Relaxed surfaces of B13C2 (R-3m)

Miller indices refer to the conventional cell with roughly a = 5.6 Å, c = 12.1 Å. A slab's termination, or an adsorbate's site, needn't be the most stable one. Unless it was free, the lattice is the bulk crystal's, which may come from another functional.

A (10-14) slab (78 B and 12 C atoms), relaxed in RPBE with the first 32 atoms held:
90
Lattice="5.6874 0 0 0 15.4483 0 0 0 20.9587" pbc="T T F"
B 2.844 3.536 9.183
B 2.844 11.261 9.183
B 2.844 5.802 9.815
B 2.844 13.526 9.815
B 1.38 6.839 9.886
B 4.308 6.839 9.886
B 1.38 14.564 9.886
B 4.308 14.564 9.886
B 1.943 0.843 10.083
B 3.744 0.843 10.083
B 0 3.368 10.055
B 1.943 8.567 10.083
B 3.744 8.567 10.083
B 0 11.093 10.055
C 2.844 4.3 10.417
C 2.844 12.024 10.417
C 0 6.309 10.542
C 0 14.033 10.542
B 0.9 2.042 10.876
B 4.787 2.042 10.876
B 2.844 7.241 10.904
B 0.9 9.767 10.876
B 4.787 9.767 10.876
B 2.844 14.965 10.904
B 1.464 3.77 11.073
B 4.223 3.77 11.073
B 0 4.808 11.143
B 1.464 11.494 11.073
B 4.223 11.494 11.073
B 0 12.532 11.143
B 0 7.073 11.776
B 0 14.797 11.776
B 0 14.296 7.389
B 0 2.059 7.496
B 0 10.046 7.512
B 1.434 11.168 7.46
B 4.254 11.168 7.46
B 0.874 12.803 7.471
B 4.814 12.803 7.471
B 1.459 3.302 7.551
B 4.229 3.302 7.551
B 0.882 4.917 7.631
B 4.806 4.917 7.631
C 0 0.475 7.652
B 2.844 7.495 7.726
B 2.844 15.235 7.697
C 2.844 2.701 7.909
C 0 8.618 7.938
C 2.844 10.543 7.865
B 1.897 6.175 8.248
B 3.79 6.175 8.248
B 1.912 13.947 8.269
B 3.775 13.947 8.269
B 0 3.55 8.39
B 1.344 7.957 8.442
B 4.343 7.957 8.442
B 0 11.457 8.409
B 1.388 0.213 8.486
B 4.299 0.213 8.486
B 2.844 9.015 8.545
B 2.844 1.245 8.553
B 0 1.64 12.405
B 0 9.318 12.414
B 1.456 2.672 12.472
B 4.232 2.672 12.472
B 1.499 10.377 12.516
B 4.188 10.377 12.516
B 2.844 6.877 12.55
B 2.844 14.783 12.569
B 0.932 4.387 12.69
B 4.756 4.387 12.69
B 0.946 12.158 12.711
B 4.741 12.158 12.711
C 2.844 9.716 13.021
C 0 0.185 13.05
C 0 7.791 13.094
B 0 10.838 13.232
C 2.844 2.41 13.307
B 0 3.098 13.261
B 1.962 13.417 13.328
B 3.725 13.417 13.328
B 2.844 8.287 13.447
B 1.385 15.032 13.408
B 4.302 15.032 13.408
B 2.844 0.826 13.463
B 1.97 5.53 13.488
B 3.718 5.53 13.488
B 1.41 7.165 13.498
B 4.277 7.165 13.498
B 2.844 4.037 13.57

A (10-14) slab with H added as an adsorbate (78 B, 12 C and 1 H atoms), relaxed in RPBE with the first 53 atoms held:
91
Lattice="5.6874 0 0 0 15.4483 0 0 0 20.9587" pbc="T T F"
B 0 14.296 6.139
B 0 2.059 6.246
B 1.434 11.168 6.21
B 4.254 11.168 6.21
B 0.874 12.803 6.221
B 4.814 12.803 6.221
B 1.459 3.302 6.301
B 4.229 3.302 6.301
B 0 10.046 6.262
C 0 0.475 6.402
B 0.882 4.917 6.381
B 4.806 4.917 6.381
B 2.844 15.235 6.447
B 2.844 7.495 6.476
C 2.844 10.543 6.615
C 2.844 2.701 6.659
C 0 8.618 6.688
B 1.897 6.175 6.998
B 3.79 6.175 6.998
B 1.912 13.947 7.019
B 3.775 13.947 7.019
B 0 3.55 7.14
B 1.388 0.213 7.236
B 4.299 0.213 7.236
B 1.344 7.957 7.192
B 4.343 7.957 7.192
B 0 11.457 7.159
B 2.844 1.245 7.303
B 2.844 9.015 7.295
B 2.844 3.536 7.933
B 2.844 11.261 7.933
B 2.844 5.802 8.565
B 1.38 6.839 8.636
B 4.308 6.839 8.636
B 2.844 13.526 8.565
B 1.38 14.564 8.636
B 4.308 14.564 8.636
B 1.943 0.843 8.833
B 3.744 0.843 8.833
B 0 3.368 8.805
B 1.943 8.567 8.833
B 3.744 8.567 8.833
B 0 11.093 8.805
C 2.844 4.3 9.167
C 2.844 12.024 9.167
C 0 6.309 9.292
C 0 14.033 9.292
B 0.9 2.042 9.626
B 4.787 2.042 9.626
B 0.9 9.767 9.626
B 4.787 9.767 9.626
B 2.844 7.241 9.654
B 2.844 14.965 9.654
B 1.444 3.774 9.807
B 4.244 3.774 9.807
B 1.466 11.492 9.843
B 4.221 11.492 9.843
B 0 4.822 9.894
B 0 12.531 9.893
B 0 7.004 10.61
B 0 14.572 10.747
B 0 1.677 11.149
B 1.424 2.702 11.219
B 4.263 2.702 11.219
B 0 9.321 11.178
B 2.844 6.878 11.299
B 1.501 10.372 11.27
B 4.187 10.372 11.27
B 0.915 4.377 11.42
B 4.772 4.377 11.42
B 0.964 12.149 11.449
B 4.723 12.149 11.449
B 2.844 14.847 11.359
C 0 0.264 11.845
C 2.844 9.718 11.779
C 0 7.807 11.88
C 2.844 2.435 12.025
B 0 10.846 11.988
B 1.9 13.465 11.999
B 3.788 13.465 11.999
B 2.844 0.902 12.123
B 1.343 15.04 12.119
B 4.344 15.04 12.119
B 0 3.095 12.22
B 1.971 5.528 12.204
B 3.716 5.528 12.204
B 2.844 8.289 12.194
B 2.844 4.039 12.253
B 1.412 7.166 12.253
B 4.276 7.166 12.253
H 0 2.955 13.409

A (10-14) slab with OH added as an adsorbate (78 B, 12 C, 1 H and 1 O atoms), relaxed in RPBE with the first 53 atoms held:
92
Lattice="5.6874 0 0 0 15.4483 0 0 0 20.9587" pbc="T T F"
B 0 14.296 6.139
B 0 2.059 6.246
B 1.434 11.168 6.21
B 4.254 11.168 6.21
B 0.874 12.803 6.221
B 4.814 12.803 6.221
B 1.459 3.302 6.301
B 4.229 3.302 6.301
B 0 10.046 6.262
C 0 0.475 6.402
B 0.882 4.917 6.381
B 4.806 4.917 6.381
B 2.844 15.235 6.447
B 2.844 7.495 6.476
C 2.844 10.543 6.615
C 2.844 2.701 6.659
C 0 8.618 6.688
B 1.897 6.175 6.998
B 3.79 6.175 6.998
B 1.912 13.947 7.019
B 3.775 13.947 7.019
B 0 3.55 7.14
B 1.388 0.213 7.236
B 4.299 0.213 7.236
B 1.344 7.957 7.192
B 4.343 7.957 7.192
B 0 11.457 7.159
B 2.844 1.245 7.303
B 2.844 9.015 7.295
B 2.844 3.536 7.933
B 2.844 11.261 7.933
B 2.844 5.802 8.565
B 1.38 6.839 8.636
B 4.308 6.839 8.636
B 2.844 13.526 8.565
B 1.38 14.564 8.636
B 4.308 14.564 8.636
B 1.943 0.843 8.833
B 3.744 0.843 8.833
B 0 3.368 8.805
B 1.943 8.567 8.833
B 3.744 8.567 8.833
B 0 11.093 8.805
C 2.844 4.3 9.167
C 2.844 12.024 9.167
C 0 6.309 9.292
C 0 14.033 9.292
B 0.9 2.042 9.626
B 4.787 2.042 9.626
B 0.9 9.767 9.626
B 4.787 9.767 9.626
B 2.844 7.241 9.654
B 2.844 14.965 9.654
B 1.444 3.772 9.805
B 4.244 3.772 9.807
B 1.466 11.492 9.843
B 4.221 11.492 9.843
B 0 4.821 9.9
B 0 12.532 9.894
B 5.686 7.003 10.61
B 5.684 14.581 10.749
B 5.687 1.679 11.148
B 1.431 2.699 11.208
B 4.256 2.699 11.21
B 0 9.319 11.178
B 2.842 6.872 11.298
B 1.501 10.371 11.27
B 4.187 10.371 11.27
B 0.916 4.372 11.42
B 4.771 4.373 11.421
B 2.845 14.84 11.351
B 0.964 12.149 11.451
B 4.724 12.148 11.451
C 5.687 0.267 11.849
C 2.844 9.716 11.776
C 5.687 7.804 11.88
C 2.844 2.428 12.018
B 0.001 10.844 11.988
B 1.899 13.466 12.002
B 3.79 13.464 12.005
B 2.836 0.892 12.125
B 1.347 15.043 12.123
B 4.341 15.039 12.122
B 1.97 5.524 12.207
B 3.714 5.522 12.202
B 2.843 8.285 12.188
B 5.686 3.089 12.258
B 2.833 4.033 12.262
B 1.412 7.164 12.254
B 4.274 7.162 12.251
O 0.002 2.999 13.671
H 5.681 2.085 13.99

A (10-14) slab (78 B and 12 C atoms), relaxed in RPBE with the first 53 atoms held:
90
Lattice="5.6874 0 0 0 15.4483 0 0 0 20.9587" pbc="T T F"
B 0 14.296 6.139
B 0 2.059 6.246
B 1.434 11.168 6.21
B 4.254 11.168 6.21
B 0.874 12.803 6.221
B 4.814 12.803 6.221
B 1.459 3.302 6.301
B 4.229 3.302 6.301
B 0 10.046 6.262
C 0 0.475 6.402
B 0.882 4.917 6.381
B 4.806 4.917 6.381
B 2.844 15.235 6.447
B 2.844 7.495 6.476
C 2.844 10.543 6.615
C 2.844 2.701 6.659
C 0 8.618 6.688
B 1.897 6.175 6.998
B 3.79 6.175 6.998
B 1.912 13.947 7.019
B 3.775 13.947 7.019
B 0 3.55 7.14
B 1.388 0.213 7.236
B 4.299 0.213 7.236
B 1.344 7.957 7.192
B 4.343 7.957 7.192
B 0 11.457 7.159
B 2.844 1.245 7.303
B 2.844 9.015 7.295
B 2.844 3.536 7.933
B 2.844 11.261 7.933
B 2.844 5.802 8.565
B 1.38 6.839 8.636
B 4.308 6.839 8.636
B 2.844 13.526 8.565
B 1.38 14.564 8.636
B 4.308 14.564 8.636
B 1.943 0.843 8.833
B 3.744 0.843 8.833
B 0 3.368 8.805
B 1.943 8.567 8.833
B 3.744 8.567 8.833
B 0 11.093 8.805
C 2.844 4.3 9.167
C 2.844 12.024 9.167
C 0 6.309 9.292
C 0 14.033 9.292
B 0.9 2.042 9.626
B 4.787 2.042 9.626
B 0.9 9.767 9.626
B 4.787 9.767 9.626
B 2.844 7.241 9.654
B 2.844 14.965 9.654
B 1.447 3.774 9.793
B 4.241 3.774 9.794
B 1.466 11.494 9.848
B 4.222 11.494 9.848
B 0 4.831 9.887
B 0 12.531 9.901
B 0 7.03 10.602
B 5.685 14.553 10.758
B 0.001 1.644 11.162
B 1.454 2.685 11.206
B 4.235 2.685 11.206
B 0 9.32 11.177
B 2.845 6.886 11.302
B 1.501 10.37 11.273
B 4.186 10.371 11.273
B 2.845 14.82 11.327
B 0.933 4.397 11.427
B 4.755 4.397 11.428
B 0.966 12.152 11.461
B 4.722 12.153 11.46
C 2.844 9.714 11.785
C 0.001 0.228 11.869
C 0 7.804 11.884
C 2.844 2.425 12.04
B 0.001 3.111 11.999
B 0 10.844 11.989
B 1.918 13.455 12.045
B 3.773 13.457 12.048
B 2.848 0.857 12.165
B 1.971 5.536 12.232
B 3.719 5.537 12.234
B 2.844 8.288 12.216
B 1.367 15.037 12.155
B 4.321 15.038 12.163
B 2.846 4.047 12.299
B 1.413 7.168 12.265
B 4.275 7.168 12.267

A (10-14) slab with C added as an adsorbate (78 B and 13 C atoms), relaxed in RPBE with the first 53 atoms held:
91
Lattice="5.6874 0 0 0 15.4483 0 0 0 20.9587" pbc="T T F"
B 0 14.296 6.139
B 0 2.059 6.246
B 1.434 11.168 6.21
B 4.254 11.168 6.21
B 0.874 12.803 6.221
B 4.814 12.803 6.221
B 1.459 3.302 6.301
B 4.229 3.302 6.301
B 0 10.046 6.262
C 0 0.475 6.402
B 0.882 4.917 6.381
B 4.806 4.917 6.381
B 2.844 15.235 6.447
B 2.844 7.495 6.476
C 2.844 10.543 6.615
C 2.844 2.701 6.659
C 0 8.618 6.688
B 1.897 6.175 6.998
B 3.79 6.175 6.998
B 1.912 13.947 7.019
B 3.775 13.947 7.019
B 0 3.55 7.14
B 1.388 0.213 7.236
B 4.299 0.213 7.236
B 1.344 7.957 7.192
B 4.343 7.957 7.192
B 0 11.457 7.159
B 2.844 1.245 7.303
B 2.844 9.015 7.295
B 2.844 3.536 7.933
B 2.844 11.261 7.933
B 2.844 5.802 8.565
B 1.38 6.839 8.636
B 4.308 6.839 8.636
B 2.844 13.526 8.565
B 1.38 14.564 8.636
B 4.308 14.564 8.636
B 1.943 0.843 8.833
B 3.744 0.843 8.833
B 0 3.368 8.805
B 1.943 8.567 8.833
B 3.744 8.567 8.833
B 0 11.093 8.805
C 2.844 4.3 9.167
C 2.844 12.024 9.167
C 0 6.309 9.292
C 0 14.033 9.292
B 0.9 2.042 9.626
B 4.787 2.042 9.626
B 0.9 9.767 9.626
B 4.787 9.767 9.626
B 2.844 7.241 9.654
B 2.844 14.965 9.654
B 1.447 3.769 9.8
B 4.241 3.769 9.801
B 0 4.826 9.889
B 1.459 11.503 9.855
B 4.229 11.503 9.855
B 0 12.534 9.93
B 0.001 7.027 10.603
B 0.001 14.744 10.594
B 0.001 1.604 11.175
B 1.473 2.668 11.22
B 4.215 2.668 11.221
B 0 9.328 11.183
B 2.843 6.883 11.302
B 1.501 10.385 11.287
B 4.188 10.385 11.287
B 2.847 14.827 11.306
B 0.932 4.389 11.43
B 4.756 4.389 11.431
B 0.947 12.186 11.473
B 4.742 12.186 11.474
C 2.844 9.726 11.795
C 0.003 0.12 11.85
C 0 7.809 11.883
B 0 3.096 11.985
B 0.001 10.845 12.008
C 2.843 2.439 12.066
B 1.983 13.443 12.08
B 3.708 13.445 12.083
B 1.97 5.537 12.235
B 3.718 5.537 12.233
B 2.844 8.295 12.203
B 1.413 7.172 12.263
B 4.275 7.172 12.261
B 1.492 15.158 12.334
B 4.201 15.159 12.335
B 2.847 0.8 12.385
B 2.842 4.042 12.36
C 2.842 14.438 13.077

A (10-14) slab with N added as an adsorbate (78 B, 12 C and 1 N atoms), relaxed in RPBE with the first 53 atoms held:
91
Lattice="5.6874 0 0 0 15.4483 0 0 0 20.9587" pbc="T T F"
B 0 14.296 6.139
B 0 2.059 6.246
B 1.434 11.168 6.21
B 4.254 11.168 6.21
B 0.874 12.803 6.221
B 4.814 12.803 6.221
B 1.459 3.302 6.301
B 4.229 3.302 6.301
B 0 10.046 6.262
C 0 0.475 6.402
B 0.882 4.917 6.381
B 4.806 4.917 6.381
B 2.844 15.235 6.447
B 2.844 7.495 6.476
C 2.844 10.543 6.615
C 2.844 2.701 6.659
C 0 8.618 6.688
B 1.897 6.175 6.998
B 3.79 6.175 6.998
B 1.912 13.947 7.019
B 3.775 13.947 7.019
B 0 3.55 7.14
B 1.388 0.213 7.236
B 4.299 0.213 7.236
B 1.344 7.957 7.192
B 4.343 7.957 7.192
B 0 11.457 7.159
B 2.844 1.245 7.303
B 2.844 9.015 7.295
B 2.844 3.536 7.933
B 2.844 11.261 7.933
B 2.844 5.802 8.565
B 1.38 6.839 8.636
B 4.308 6.839 8.636
B 2.844 13.526 8.565
B 1.38 14.564 8.636
B 4.308 14.564 8.636
B 1.943 0.843 8.833
B 3.744 0.843 8.833
B 0 3.368 8.805
B 1.943 8.567 8.833
B 3.744 8.567 8.833
B 0 11.093 8.805
C 2.844 4.3 9.167
C 2.844 12.024 9.167
C 0 6.309 9.292
C 0 14.033 9.292
B 0.9 2.042 9.626
B 4.787 2.042 9.626
B 0.9 9.767 9.626
B 4.787 9.767 9.626
B 2.844 7.241 9.654
B 2.844 14.965 9.654
B 1.448 3.768 9.798
B 4.238 3.772 9.801
B 4.229 11.493 9.848
B 0.001 4.827 9.891
B 1.463 11.508 9.868
B 5.685 12.539 9.944
B 5.686 7.027 10.602
B 5.635 14.766 10.589
B 5.664 1.612 11.142
B 1.456 2.659 11.214
B 4.213 2.669 11.215
B 0.002 9.314 11.178
B 2.839 6.877 11.3
B 1.505 10.375 11.283
B 4.189 10.363 11.272
B 2.888 14.782 11.336
B 0.93 4.381 11.433
B 4.753 4.387 11.43
B 4.715 12.127 11.46
B 0.96 12.169 11.517
C 5.639 0.169 11.818
C 2.846 9.707 11.783
C 5.684 7.796 11.886
B 5.677 3.09 11.984
B 0.002 10.827 12.002
C 2.847 2.418 12.067
B 1.963 5.533 12.244
B 3.708 5.521 12.227
B 2.839 8.28 12.21
B 3.72 13.339 12.232
B 1.866 13.523 12.173
B 2.8 4.033 12.332
B 1.409 7.164 12.272
B 4.269 7.159 12.261
B 1.393 15.124 12.331
B 2.67 0.842 12.364
B 4.256 15.107 12.413
N 4.181 14.026 13.41

A (10-14) slab with N added as an adsorbate (78 B, 12 C and 1 N atoms), relaxed in RPBE with the first 53 atoms held:
91
Lattice="5.6874 0 0 0 15.4483 0 0 0 20.9587" pbc="T T F"
B 0 14.296 6.139
B 0 2.059 6.246
B 1.434 11.168 6.21
B 4.254 11.168 6.21
B 0.874 12.803 6.221
B 4.814 12.803 6.221
B 1.459 3.302 6.301
B 4.229 3.302 6.301
B 0 10.046 6.262
C 0 0.475 6.402
B 0.882 4.917 6.381
B 4.806 4.917 6.381
B 2.844 15.235 6.447
B 2.844 7.495 6.476
C 2.844 10.543 6.615
C 2.844 2.701 6.659
C 0 8.618 6.688
B 1.897 6.175 6.998
B 3.79 6.175 6.998
B 1.912 13.947 7.019
B 3.775 13.947 7.019
B 0 3.55 7.14
B 1.388 0.213 7.236
B 4.299 0.213 7.236
B 1.344 7.957 7.192
B 4.343 7.957 7.192
B 0 11.457 7.159
B 2.844 1.245 7.303
B 2.844 9.015 7.295
B 2.844 3.536 7.933
B 2.844 11.261 7.933
B 2.844 5.802 8.565
B 1.38 6.839 8.636
B 4.308 6.839 8.636
B 2.844 13.526 8.565
B 1.38 14.564 8.636
B 4.308 14.564 8.636
B 1.943 0.843 8.833
B 3.744 0.843 8.833
B 0 3.368 8.805
B 1.943 8.567 8.833
B 3.744 8.567 8.833
B 0 11.093 8.805
C 2.844 4.3 9.167
C 2.844 12.024 9.167
C 0 6.309 9.292
C 0 14.033 9.292
B 0.9 2.042 9.626
B 4.787 2.042 9.626
B 0.9 9.767 9.626
B 4.787 9.767 9.626
B 2.844 7.241 9.654
B 2.844 14.965 9.654
B 1.467 3.775 9.82
B 4.22 3.775 9.82
B 1.465 11.498 9.846
B 4.222 11.498 9.846
B 0 4.814 9.856
B 0 12.53 9.91
B 0 7.062 10.579
B 0 14.594 10.722
B 0 1.643 11.182
B 1.454 2.696 11.246
B 4.233 2.696 11.246
B 0 9.325 11.162
B 2.844 7.027 11.328
B 1.497 10.379 11.263
B 4.19 10.379 11.263
B 2.844 14.675 11.284
B 0.878 4.424 11.387
B 4.809 4.424 11.387
B 0.949 12.127 11.469
B 4.739 12.127 11.469
C 2.844 9.756 11.796
C 0 0.194 11.863
C 0 7.83 11.866
B 0 3.123 12.024
B 0 10.824 11.992
C 2.844 2.191 12.07
B 1.939 13.374 12.077
B 3.749 13.374 12.077
B 2.844 0.641 12.182
B 1.382 14.976 12.155
B 4.305 14.976 12.155
B 1.747 5.556 12.314
B 3.94 5.556 12.314
B 1.42 7.235 12.276
B 4.267 7.235 12.276
B 2.844 8.368 12.29
B 2.844 3.461 12.802
N 2.844 4.829 13.038

A (10-14) slab with B16 beyond the crystal's formula (55 B and 6 C atoms), relaxed in r2SCAN:
61
Lattice="5.6463 0 0 0 7.6648 0 0 0 25.2501" pbc="T T F"
B 0 3.261 7.413
B 5.645 1.706 7.968
B 1.43 2.735 8.264
B 4.216 2.736 8.264
B 0.839 4.317 8.472
B 4.806 4.316 8.471
B 0.002 0.262 8.623
B 2.824 6.778 8.575
C 2.823 2.077 8.677
B 1.902 5.481 9.13
B 3.746 5.481 9.131
B 0 2.95 9.309
B 1.369 7.193 9.317
B 4.279 7.193 9.317
B 2.824 0.611 9.385
B 2.822 2.808 9.962
B 2.824 5.065 10.657
B 1.377 6.114 10.735
B 4.27 6.114 10.736
B 1.902 0.187 10.915
B 3.745 0.187 10.915
B 0 2.663 10.967
C 2.823 3.548 11.2
C 0.001 5.608 11.395
B 0.909 1.345 11.749
B 4.738 1.345 11.749
B 2.824 6.503 11.743
B 1.452 3.064 11.926
B 4.194 3.064 11.926
B 0 4.104 12.004
B 0 6.357 12.625
B 0 0.946 13.246
B 1.452 1.986 13.324
B 4.194 1.986 13.324
B 0.908 3.705 13.501
B 4.737 3.705 13.501
B 2.823 6.212 13.507
C 5.646 7.107 13.855
C 2.823 1.502 14.05
B 0 2.387 14.283
B 1.902 4.863 14.335
B 3.744 4.863 14.335
B 1.376 6.6 14.514
B 4.269 6.601 14.515
B 2.823 7.65 14.593
B 2.824 2.242 15.288
B 0 2.1 15.941
B 2.822 4.439 15.865
B 1.367 5.521 15.933
B 4.278 5.522 15.933
B 1.901 7.234 16.119
B 3.744 7.234 16.12
C 2.823 2.973 16.573
B 5.645 4.788 16.627
B 2.822 5.937 16.675
B 0.84 0.734 16.779
B 4.807 0.733 16.778
B 1.43 2.314 16.986
B 4.216 2.315 16.986
B 0.001 3.344 17.282
B 0 1.789 17.838

A (10-14) slab with B beyond the crystal's formula (53 B and 8 C atoms), relaxed in r2SCAN:
61
Lattice="5.6463 0 0 0 7.6648 0 0 0 24.8591" pbc="T T F"
B 2.822 7.311 7.28
B 2.823 5.745 7.992
B 1.406 6.792 8.08
B 4.24 6.792 8.08
B 1.947 0.743 8.236
B 3.698 0.743 8.236
B -0.001 3.256 8.386
C 0 6.19 8.48
C 2.823 4.327 8.557
B 0.952 1.948 8.917
B 4.693 1.948 8.917
B 1.492 3.7 9.107
B 4.153 3.7 9.106
B 0 4.741 9.186
B 2.823 7.036 9.153
B -0.001 6.968 9.739
B 0 1.556 10.451
B 1.45 2.598 10.533
B 4.195 2.598 10.534
B 0.924 4.341 10.719
B 4.722 4.341 10.719
B 2.823 6.832 10.797
C 0 0.037 10.991
C 2.823 2.1 11.198
B 0 2.988 11.54
B 1.904 5.502 11.553
B 3.742 5.502 11.553
B 1.366 7.224 11.73
B 4.28 7.224 11.73
B 2.823 0.6 11.82
B 2.823 2.852 12.43
B 2.823 5.104 13.039
B 1.366 6.144 13.129
B 4.28 6.144 13.129
B 1.905 0.202 13.306
B 3.742 0.202 13.306
B 0 2.716 13.319
C 2.823 3.603 13.661
C 0 5.667 13.869
B 0.924 1.362 14.14
B 4.723 1.362 14.14
B 2.823 6.536 14.063
B 1.451 3.106 14.326
B 4.196 3.106 14.326
B 0 4.147 14.408
B 0.001 6.4 15.12
B 0 0.963 15.673
B 2.824 6.333 15.706
B 1.493 2.004 15.753
B 4.154 2.004 15.753
B 0.953 3.755 15.942
B 4.694 3.755 15.942
C 2.824 1.376 16.302
C 0 7.178 16.379
B 0.001 2.448 16.473
B 1.948 4.961 16.623
B 3.699 4.961 16.623
B 1.407 6.576 16.78
B 4.241 6.576 16.779
B 2.824 7.623 16.867
B 2.824 6.057 17.579

A (10-14) slab with B3 beyond the crystal's formula (55 B and 8 C atoms), relaxed in r2SCAN:
63
Lattice="5.6463 0 0 0 7.6648 0 0 0 25.2501" pbc="T T F"
B 0.029 3.188 7.448
B 4.482 7.072 7.741
B 0.025 1.609 8.26
B 1.455 2.645 8.29
B 4.279 2.671 8.257
B 2.974 6.794 8.304
B 0.914 4.29 8.424
C 0.004 0.039 8.455
B 4.873 4.301 8.451
C 2.875 2.055 8.661
B 2.003 5.483 9.057
B 3.823 5.468 9.177
B 1.388 7.185 9.173
B 2.83 0.59 9.39
B 0.07 2.946 9.355
B 4.329 7.244 9.456
B 2.833 2.813 9.936
B 2.848 5.074 10.637
B 1.402 6.112 10.655
B 4.3 6.111 10.778
B 1.891 0.178 10.862
B 3.718 0.196 10.942
B 5.644 2.676 10.99
C 2.827 3.551 11.185
C 0.059 5.612 11.391
B 0.901 1.323 11.729
B 2.842 6.502 11.745
B 4.728 1.37 11.758
B 1.461 3.057 11.922
B 4.189 3.087 11.932
B 0.015 4.115 12.016
B 0 6.357 12.625
B 5.631 0.935 13.234
B 1.457 1.963 13.318
B 4.185 1.993 13.328
B 0.918 3.68 13.492
B 4.745 3.727 13.521
B 2.805 6.213 13.505
C 5.588 7.103 13.859
C 2.819 1.499 14.065
B 0.002 2.374 14.261
B 1.928 4.854 14.308
B 3.756 4.872 14.389
B 1.346 6.604 14.472
B 4.244 6.603 14.595
B 2.799 7.641 14.613
B 2.813 2.237 15.314
B 1.318 5.471 15.794
B 5.576 2.104 15.896
B 2.817 4.46 15.86
B 4.258 5.529 16.077
B 1.823 7.247 16.073
B 3.644 7.232 16.193
C 2.772 2.995 16.589
B 0.773 0.749 16.799
B 4.732 0.76 16.826
C 5.642 5.011 16.795
B 2.672 5.92 16.946
B 1.368 2.379 16.993
B 4.192 2.405 16.96
B 5.621 3.441 16.99
B 1.165 5.643 17.509
B 5.617 1.862 17.802

A (10-14) slab with O added as an adsorbate (78 B, 12 C and 1 O atoms), relaxed in RPBE with the first 53 atoms held:
91
Lattice="5.6874 0 0 0 15.4483 0 0 0 20.9587" pbc="T T F"
B 0 14.296 6.139
B 0 2.059 6.246
B 1.434 11.168 6.21
B 4.254 11.168 6.21
B 0.874 12.803 6.221
B 4.814 12.803 6.221
B 1.459 3.302 6.301
B 4.229 3.302 6.301
B 0 10.046 6.262
C 0 0.475 6.402
B 0.882 4.917 6.381
B 4.806 4.917 6.381
B 2.844 15.235 6.447
B 2.844 7.495 6.476
C 2.844 10.543 6.615
C 2.844 2.701 6.659
C 0 8.618 6.688
B 1.897 6.175 6.998
B 3.79 6.175 6.998
B 1.912 13.947 7.019
B 3.775 13.947 7.019
B 0 3.55 7.14
B 1.388 0.213 7.236
B 4.299 0.213 7.236
B 1.344 7.957 7.192
B 4.343 7.957 7.192
B 0 11.457 7.159
B 2.844 1.245 7.303
B 2.844 9.015 7.295
B 2.844 3.536 7.933
B 2.844 11.261 7.933
B 2.844 5.802 8.565
B 1.38 6.839 8.636
B 4.308 6.839 8.636
B 2.844 13.526 8.565
B 1.38 14.564 8.636
B 4.308 14.564 8.636
B 1.943 0.843 8.833
B 3.744 0.843 8.833
B 0 3.368 8.805
B 1.943 8.567 8.833
B 3.744 8.567 8.833
B 0 11.093 8.805
C 2.844 4.3 9.167
C 2.844 12.024 9.167
C 0 6.309 9.292
C 0 14.033 9.292
B 0.9 2.042 9.626
B 4.787 2.042 9.626
B 0.9 9.767 9.626
B 4.787 9.767 9.626
B 2.844 7.241 9.654
B 2.844 14.965 9.654
B 1.443 3.765 9.78
B 4.231 3.775 9.812
B 1.453 11.502 9.848
B 5.681 4.825 9.874
B 4.212 11.505 9.853
B 5.68 12.528 9.898
B 5.682 7.065 10.57
B 0.108 14.644 10.661
B 5.645 1.631 11.157
B 1.432 2.66 11.206
B 4.195 2.687 11.238
B 0.001 9.335 11.155
B 2.897 6.865 11.339
B 1.493 10.396 11.272
B 4.178 10.372 11.293
B 0.92 4.386 11.399
B 4.745 4.389 11.425
B 2.735 14.82 11.359
B 0.908 12.195 11.455
B 4.712 12.166 11.474
C 5.608 0.174 11.81
C 0.016 7.836 11.841
C 2.833 9.727 11.804
B 4.253 15.038 11.85
B 3.533 13.349 11.945
B 5.656 3.104 12.007
B 5.678 10.851 11.999
C 2.825 2.413 12.088
B 2.728 8.313 12.226
B 1.836 13.477 12.173
B 2.492 0.894 12.327
B 3.695 5.446 12.345
B 1.918 5.556 12.255
B 1.406 7.183 12.34
B 2.567 3.978 12.418
B 4.342 7.258 12.432
B 1.33 15.072 12.439
O 4.373 6.229 13.373

A (10-14) slab with CO added as an adsorbate (78 B, 13 C and 1 O atoms), relaxed in RPBE with the first 53 atoms held:
92
Lattice="5.6874 0 0 0 15.4483 0 0 0 20.9587" pbc="T T F"
B 0 14.296 6.139
B 0 2.059 6.246
B 1.434 11.168 6.21
B 4.254 11.168 6.21
B 0.874 12.803 6.221
B 4.814 12.803 6.221
B 1.459 3.302 6.301
B 4.229 3.302 6.301
B 0 10.046 6.262
C 0 0.475 6.402
B 0.882 4.917 6.381
B 4.806 4.917 6.381
B 2.844 15.235 6.447
B 2.844 7.495 6.476
C 2.844 10.543 6.615
C 2.844 2.701 6.659
C 0 8.618 6.688
B 1.897 6.175 6.998
B 3.79 6.175 6.998
B 1.912 13.947 7.019
B 3.775 13.947 7.019
B 0 3.55 7.14
B 1.388 0.213 7.236
B 4.299 0.213 7.236
B 1.344 7.957 7.192
B 4.343 7.957 7.192
B 0 11.457 7.159
B 2.844 1.245 7.303
B 2.844 9.015 7.295
B 2.844 3.536 7.933
B 2.844 11.261 7.933
B 2.844 5.802 8.565
B 1.38 6.839 8.636
B 4.308 6.839 8.636
B 2.844 13.526 8.565
B 1.38 14.564 8.636
B 4.308 14.564 8.636
B 1.943 0.843 8.833
B 3.744 0.843 8.833
B 0 3.368 8.805
B 1.943 8.567 8.833
B 3.744 8.567 8.833
B 0 11.093 8.805
C 2.844 4.3 9.167
C 2.844 12.024 9.167
C 0 6.309 9.292
C 0 14.033 9.292
B 0.9 2.042 9.626
B 4.787 2.042 9.626
B 0.9 9.767 9.626
B 4.787 9.767 9.626
B 2.844 7.241 9.654
B 2.844 14.965 9.654
B 1.445 3.775 9.803
B 4.243 3.775 9.802
B 1.467 11.494 9.85
B 4.221 11.494 9.849
B 0 4.83 9.892
B 0 12.531 9.902
B 0 7.031 10.602
B 5.686 14.562 10.756
B 0 1.644 11.137
B 1.454 2.688 11.203
B 4.233 2.688 11.203
B 0 9.319 11.177
B 2.844 6.89 11.304
B 1.502 10.37 11.274
B 4.186 10.37 11.274
B 2.844 14.814 11.321
B 0.937 4.397 11.409
B 4.751 4.397 11.408
B 0.966 12.153 11.463
B 4.722 12.153 11.463
C 2.844 9.713 11.788
C 0.001 0.24 11.853
C 0 7.805 11.883
C 2.844 2.426 12.027
B 0 10.845 11.989
B 1.913 13.46 12.046
B 3.777 13.462 12.047
B 0 3.103 12.149
B 2.846 0.844 12.177
B 1.966 5.538 12.231
B 3.721 5.537 12.231
B 2.844 8.289 12.222
B 1.372 15.048 12.161
B 4.315 15.05 12.164
B 2.842 4.056 12.277
B 1.412 7.167 12.266
B 4.276 7.167 12.266
C 0.003 2.944 13.649
O 0.007 2.818 14.786
